Relaxed structures from a DFT study of atomic F adsorbed on bare Co(0001)

They can include metastable forms and reference structures, such as a clean host or a free molecule. Learned potentials proposed many of the starting structures, and made any amorphous part.

A slab (Co64F, net moment 115.6 μB), relaxed in r2SCAN+rVV10 with the first 32 atoms held:
65
Lattice="9.8533 0 0 -4.9267 8.5332 0 0 0 23" pbc="T T F"
Co 0 1.422 5
Co 2.463 1.422 5
Co 4.927 1.422 5
Co 7.39 1.422 5
Co -1.232 3.555 5
Co 1.232 3.555 5
Co 3.695 3.555 5
Co 6.158 3.555 5
Co -2.463 5.689 5
Co 0 5.689 5
Co 2.463 5.689 5
Co 4.927 5.689 5
Co -3.695 7.822 5
Co -1.232 7.822 5
Co 1.232 7.822 5
Co 3.695 7.822 5
Co 1.232 0.711 7.001
Co 3.695 0.711 7.001
Co 6.158 0.711 7.001
Co 8.622 0.711 7.001
Co 0 2.844 7.001
Co 2.463 2.844 7.001
Co 4.927 2.844 7.001
Co 7.39 2.844 7.001
Co -1.232 4.978 7.001
Co 1.232 4.978 7.001
Co 3.695 4.978 7.001
Co 6.158 4.978 7.001
Co -2.463 7.111 7.001
Co 0 7.111 7.001
Co 2.463 7.111 7.001
Co 4.927 7.111 7.001
Co -0.03 1.438 9.069
Co 2.42 1.438 9.07
Co 4.889 1.445 9.054
Co 7.353 1.446 9.053
Co -1.271 3.579 9.051
Co 1.194 3.582 9.054
Co 3.659 3.579 9.051
Co 6.121 3.58 9.053
Co -2.503 5.723 9.07
Co -0.036 5.712 9.055
Co 2.424 5.712 9.054
Co 4.893 5.722 9.07
Co -3.731 7.845 9.095
Co -1.279 7.843 9.07
Co 1.193 7.848 9.051
Co 3.668 7.843 9.069
Co 6.127 0.723 10.984
Co 3.696 0.75 10.976
Co 8.557 0.75 10.975
Co -0.032 2.869 10.975
Co 2.433 2.868 10.976
Co 4.888 2.869 10.983
Co 7.365 2.869 10.983
Co -1.26 4.995 10.975
Co 1.201 4.997 10.984
Co 3.661 4.996 10.976
Co 6.127 4.96 10.976
Co -0.027 7.13 10.975
Co 2.429 7.13 10.975
Co 1.199 0.786 11.056
Co -2.447 7.104 11.059
Co 4.848 7.105 11.056
F -3.724 7.84 12.447

A slab (Co64F, net moment 104.4 μB), relaxed in rev-vdW-DF2 with the first 32 atoms held:
65
Lattice="9.8918 0 0 -4.9459 8.5665 0 0 0 23.0897" pbc="T T F"
Co 0 1.428 5.019
Co 2.473 1.428 5.019
Co 4.946 1.428 5.019
Co 7.419 1.428 5.019
Co -1.237 3.569 5.019
Co 1.237 3.569 5.019
Co 3.709 3.569 5.019
Co 6.182 3.569 5.019
Co -2.473 5.711 5.019
Co 0 5.711 5.019
Co 2.473 5.711 5.019
Co 4.946 5.711 5.019
Co -3.709 7.853 5.019
Co -1.237 7.853 5.019
Co 1.237 7.853 5.019
Co 3.709 7.853 5.019
Co 1.237 0.714 7.028
Co 3.709 0.714 7.028
Co 6.182 0.714 7.028
Co 8.656 0.714 7.028
Co 0 2.855 7.028
Co 2.473 2.855 7.028
Co 4.946 2.855 7.028
Co 7.419 2.855 7.028
Co -1.237 4.997 7.028
Co 1.237 4.997 7.028
Co 3.709 4.997 7.028
Co 6.182 4.997 7.028
Co -2.473 7.139 7.028
Co 0 7.139 7.028
Co 2.473 7.139 7.028
Co 4.946 7.139 7.028
Co 0.009 1.423 9.079
Co 2.469 1.423 9.078
Co 4.95 1.429 9.062
Co 7.421 1.428 9.064
Co -1.235 3.569 9.061
Co 1.239 3.571 9.064
Co 3.713 3.569 9.06
Co 6.185 3.569 9.062
Co -2.47 5.719 9.078
Co 0.004 5.711 9.065
Co 2.475 5.711 9.064
Co 4.95 5.72 9.078
Co -1.24 7.849 9.078
Co -3.705 7.853 9.095
Co 1.24 7.855 9.061
Co 3.72 7.85 9.079
Co 3.742 0.735 11
Co 6.18 0.713 11.01
Co 8.619 0.737 11.002
Co -0.003 2.866 11.005
Co 2.473 2.865 11.005
Co 4.94 2.861 11.008
Co 7.42 2.861 11.01
Co -1.232 4.996 11.006
Co 1.236 5 11.013
Co 3.704 4.996 11.005
Co 6.182 4.962 10.999
Co 0.005 7.139 11.006
Co 2.465 7.139 11.005
Co 1.233 0.769 11.068
Co -2.429 7.116 11.071
Co 4.899 7.118 11.069
F -3.71 7.854 12.498

A slab (Co64F, net moment 106.3 μB), relaxed in vdW-DF2 with the first 32 atoms held:
65
Lattice="10.2031 0 0 -5.1016 8.8362 0 0 0 23.8165" pbc="T T F"
Co 0 1.472 5.178
Co 2.55 1.472 5.178
Co 5.102 1.472 5.178
Co 7.652 1.472 5.178
Co -1.276 3.681 5.178
Co 1.276 3.681 5.178
Co 3.826 3.681 5.178
Co 6.377 3.681 5.178
Co -2.55 5.891 5.178
Co 0 5.891 5.178
Co 2.55 5.891 5.178
Co 5.102 5.891 5.178
Co -3.826 8.1 5.178
Co -1.276 8.1 5.178
Co 1.276 8.1 5.178
Co 3.826 8.1 5.178
Co 1.276 0.736 7.25
Co 3.826 0.736 7.25
Co 6.377 0.736 7.25
Co 8.928 0.736 7.25
Co 0 2.945 7.25
Co 2.55 2.945 7.25
Co 5.102 2.945 7.25
Co 7.652 2.945 7.25
Co -1.276 5.155 7.25
Co 1.276 5.155 7.25
Co 3.826 5.155 7.25
Co 6.377 5.155 7.25
Co -2.55 7.363 7.25
Co 0 7.363 7.25
Co 2.55 7.363 7.25
Co 5.102 7.363 7.25
Co 5.113 1.47 9.345
Co 7.663 1.469 9.347
Co -1.266 3.676 9.344
Co 1.286 3.678 9.348
Co 3.838 3.677 9.343
Co 6.388 3.676 9.345
Co 0.012 5.886 9.348
Co 2.561 5.887 9.348
Co 1.287 8.098 9.345
Co 0.018 1.461 9.368
Co 2.554 1.46 9.367
Co -2.541 5.897 9.367
Co 5.116 5.898 9.367
Co -3.813 8.095 9.388
Co -1.274 8.092 9.367
Co 3.848 8.093 9.368
Co 6.387 0.727 11.348
Co 3.88 0.756 11.339
Co 8.895 0.758 11.342
Co 2.564 2.95 11.343
Co 5.106 2.945 11.347
Co 7.667 2.945 11.348
Co 0.008 2.952 11.344
Co -1.257 5.143 11.344
Co 3.831 5.144 11.343
Co 6.389 5.101 11.339
Co 0.021 7.356 11.344
Co 2.551 7.357 11.345
Co 1.284 0.813 11.42
Co 1.287 5.15 11.352
Co -2.469 7.319 11.424
Co 5.042 7.322 11.42
F -3.814 8.094 12.848

A slab (Co64F, net moment 108.9 μB), relaxed in RPBE with the first 32 atoms held:
65
Lattice="10.0524 0 0 -5.0262 8.7056 0 0 0 23.4646" pbc="T T F"
Co 0 1.451 5.101
Co 2.513 1.451 5.101
Co 5.027 1.451 5.101
Co 7.539 1.451 5.101
Co -1.257 3.627 5.101
Co 1.257 3.627 5.101
Co 3.77 3.627 5.101
Co 6.282 3.627 5.101
Co -2.513 5.804 5.101
Co 0 5.804 5.101
Co 2.513 5.804 5.101
Co 5.026 5.804 5.101
Co -3.77 7.98 5.101
Co -1.257 7.98 5.101
Co 1.257 7.98 5.101
Co 3.77 7.98 5.101
Co 1.257 0.725 7.142
Co 3.77 0.725 7.142
Co 6.282 0.725 7.142
Co 8.796 0.725 7.142
Co 0 2.901 7.142
Co 2.513 2.901 7.142
Co 5.027 2.901 7.142
Co 7.539 2.901 7.142
Co -1.257 5.079 7.142
Co 1.257 5.079 7.142
Co 3.77 5.079 7.142
Co 6.282 5.079 7.142
Co -2.513 7.255 7.142
Co 0 7.255 7.142
Co 2.513 7.255 7.142
Co 5.027 7.255 7.142
Co 0.003 1.449 9.232
Co 2.503 1.449 9.23
Co 5.024 1.456 9.214
Co 7.536 1.455 9.215
Co -1.262 3.631 9.213
Co 1.252 3.633 9.216
Co 3.768 3.631 9.211
Co 6.279 3.631 9.213
Co -2.518 5.817 9.232
Co -0.002 5.807 9.216
Co 2.508 5.808 9.216
Co 5.025 5.817 9.23
Co -1.268 7.981 9.232
Co 1.253 7.986 9.213
Co 3.775 7.982 9.232
Co -3.772 7.984 9.252
Co 6.277 0.726 11.185
Co 1.25 0.786 11.249
Co 3.8 0.75 11.176
Co 8.755 0.751 11.177
Co -0.006 2.914 11.18
Co 2.509 2.913 11.18
Co 5.016 2.91 11.183
Co 7.538 2.91 11.185
Co 6.279 5.043 11.176
Co -1.256 5.079 11.181
Co 1.253 5.083 11.188
Co 3.76 5.08 11.18
Co 4.973 7.234 11.249
Co 0.002 7.257 11.181
Co 2.502 7.257 11.181
Co -2.471 7.233 11.254
F -3.776 7.985 12.713
